Relaxed crystal structures

NaCrTiO4 (Pmmn), relaxed in r2SCAN:
{"group": "Pmmn", "origin": 2, "cell": {"a": 5.874, "b": 11.275, "c": 5.058}, "sites": [["Na", "2a", 0.25, 0.25, 1.0247], ["Na", "2b", 0.25, 0.75, 0.3375], ["Cr", "4e", 0.25, -0.005, -0.0029], ["Ti", "4d", 0, 0, 0.5], ["O", "4e", 0.25, 0.0882, 0.3306], ["O", "4e", 0.25, 0.9078, 0.6556], ["O", "8g", 0.0028, 0.0922, 0.8292]]}

NaCrTiO4 (Pnma), relaxed in r2SCAN:
{"group": "Pnma", "cell": {"a": 9.085, "b": 2.922, "c": 10.706}, "sites": [["Na", "4c", 0.7585, 0.25, 0.6563], ["Ti", "4c", 0.4087, 0.25, 0.1052], ["Cr", "4c", 0.4425, 0.25, 0.6091], ["O", "4c", 0.2079, 0.25, 0.1496], ["O", "4c", 0.1142, 0.25, 0.4838], ["O", "4c", 0.5232, 0.25, 0.7877], ["O", "4c", 0.4199, 0.25, 0.4276]]}

NaCoMnO4 (Pmmn), relaxed in r2SCAN:
{"group": "Pmmn", "origin": 2, "cell": {"a": 5.653, "b": 11.143, "c": 4.843}, "sites": [["Na", "2a", 0.25, 0.25, 0.024], ["Na", "2b", 0.25, 0.75, 0.3375], ["Co", "4e", 0.25, 0.9974, -0.0019], ["Mn", "4d", 0, 0, 0.5], ["O", "4e", 0.25, 0.0877, 0.3319], ["O", "4e", 0.25, 0.9096, 0.6601], ["O", "8g", 0.0014, 0.0898, 0.8326]]}

NaCoTiO4 (Pmmn), relaxed in r2SCAN:
{"group": "Pmmn", "origin": 2, "cell": {"a": 5.804, "b": 11.231, "c": 4.879}, "sites": [["Na", "2a", 0.25, 0.25, 0.0312], ["Na", "2b", 0.25, 0.75, 0.3141], ["Co", "4e", 0.25, 0.9973, 0.9969], ["Ti", "4d", 0, 0, 0.5], ["O", "4e", 0.25, 0.0898, 0.3284], ["O", "4e", 0.25, 0.9068, 0.6607], ["O", "8g", 0.0014, 0.0911, 0.8427]]}

NaCoTiO4 (P21/m), relaxed in r2SCAN:
{"group": "P2_1/m", "cell": {"a": 5.687, "b": 11.262, "c": 4.969, "beta": 90.33}, "sites": [["Na", "2e", 0.8685, 0.25, 0.7645], ["Na", "2e", 0.3483, 0.25, 0.381], ["Co", "4f", 0.8756, 0.999, 0.7492], ["Ti", "4f", 0.3556, -0.0016, 0.7522], ["O", "4f", 0.8838, 0.0908, 0.0723], ["O", "4f", 0.3733, 0.0896, 0.0884], ["O", "4f", 0.1167, 0.0926, 0.5764], ["O", "4f", 0.626, 0.0916, 0.5835]]}

NaCoTiO4 (P-1), relaxed in r2SCAN:
{"group": "P-1", "cell": {"a": 5.689, "b": 11.319, "c": 4.962, "alpha": 91.45, "beta": 90.02, "gamma": 92.91}, "sites": [["Na", "2i", 0.8821, 0.2479, 0.7789], ["Na", "2i", 0.3868, 0.2503, 0.3949], ["Co", "2i", 0.8754, 0.9987, 0.7496], ["Ti", "2i", 0.3552, 1.0012, 0.7531], ["Co", "2i", 0.3752, 0.4984, 0.7482], ["Ti", "2i", 0.8619, 0.5145, 0.7531], ["O", "2i", 0.8925, 0.0903, 0.078], ["O", "2i", 0.3832, 0.0897, 0.0937], ["O", "2i", 0.1256, 0.0928, 0.5814], ["O", "2i", 0.6355, 0.091, 0.5888], ["O", "2i", 0.3784, 0.4066, 0.0728], ["O", "2i", 0.863, 0.4113, 0.0767], ["O", "2i", 0.6139, 0.4115, 0.5724], ["O", "2i", 0.1176, 0.4059, 0.581]]}

NaMnAlO4 (Pmmn), relaxed in r2SCAN:
{"group": "Pmmn", "origin": 2, "cell": {"a": 5.643, "b": 11.182, "c": 4.883}, "sites": [["Na", "2a", 0.25, 0.25, 0.0109], ["Na", "2b", 0.25, 0.75, 0.3495], ["Al", "4e", 0.25, 0.9944, 0.9981], ["Mn", "4d", 0, 0, 0.5], ["O", "4e", 0.25, 0.0862, 0.3297], ["O", "4e", 0.25, 0.9107, 0.6622], ["O", "8g", 0.0021, 0.0884, 0.8336]]}

NaCrTiO4 (Pmc21), relaxed in r2SCAN:
{"group": "Pmc2_1", "cell": {"a": 2.94, "b": 10.628, "c": 9.084}, "sites": [["Na", "2a", 0, 0.4066, 0.757], ["Na", "2b", 0.5, 0.0968, 0.2401], ["Ti", "2a", 0, 0.8534, 0.4138], ["Ti", "2a", 0, 0.3649, 0.4378], ["Cr", "2b", 0.5, 0.6485, 0.5795], ["Cr", "2b", 0.5, 0.1393, 0.5599], ["O", "2a", 0, 0.898, 0.2062], ["O", "2a", 0, 0.23, 0.1097], ["O", "2a", 0, 0.5314, 0.5227], ["O", "2a", 0, 0.1806, 0.4223], ["O", "2b", 0.5, 0.599, 0.7973], ["O", "2b", 0.5, 0.2694, 0.8828], ["O", "2b", 0.5, 0.9637, 0.4744], ["O", "2b", 0.5, 0.3244, 0.5764]]}

NaMnFeO4 (Pmmn), relaxed in r2SCAN:
{"group": "Pmmn", "origin": 2, "cell": {"a": 5.767, "b": 11.214, "c": 5.067}, "sites": [["Na", "2a", 0.25, 0.25, 0.0053], ["Na", "2b", 0.25, 0.75, 0.3569], ["Fe", "4e", 0.25, 0.9878, 0.9983], ["Mn", "4d", 0, 0, 0.5], ["O", "4e", 0.25, 0.0865, 0.3405], ["O", "4e", 0.25, 0.9093, 0.6461], ["O", "8g", 0.0046, 0.0926, 0.8163]]}

NaCrTiO4 (P21/c), relaxed in r2SCAN:
{"group": "P2_1/c", "cell": {"a": 5.851, "b": 10.648, "c": 9.121, "beta": 90.08}, "sites": [["Na", "4e", 0.1267, 0.6592, 0.758], ["Na", "4e", 0.624, 0.6514, 0.7598], ["Ti", "4e", 0.1208, 0.1031, 0.4143], ["Cr", "4e", 0.6239, 0.1009, 0.418], ["Cr", "4e", 0.1247, 0.6117, 0.4416], ["Ti", "4e", 0.623, 0.6137, 0.4372], ["O", "4e", 0.1292, 0.1491, 0.2038], ["O", "4e", 0.6164, 0.1512, 0.2011], ["O", "4e", 0.1232, 0.4803, 0.1144], ["O", "4e", 0.6285, 0.4796, 0.1126], ["O", "4e", 0.1173, 0.7862, 0.5254], ["O", "4e", 0.6305, 0.7828, 0.5267], ["O", "4e", 0.1261, 0.428, 0.4224], ["O", "4e", 0.6239, 0.4289, 0.4218]]}

NaCrTiO4 (P21/m), relaxed in r2SCAN:
{"group": "P2_1/m", "cell": {"a": 5.058, "b": 5.874, "c": 5.85, "beta": 105.52}, "sites": [["Na", "2e", 0.6813, 0.25, 0.5006], ["Cr", "2e", 0.4939, 0.25, 0.9899], ["Ti", "2a", 0, 0, 0], ["O", "4f", 0.3862, 0.003, 0.1843], ["O", "2e", 0.8851, 0.25, 0.1763], ["O", "2e", 0.9016, 0.75, 0.1846]]}
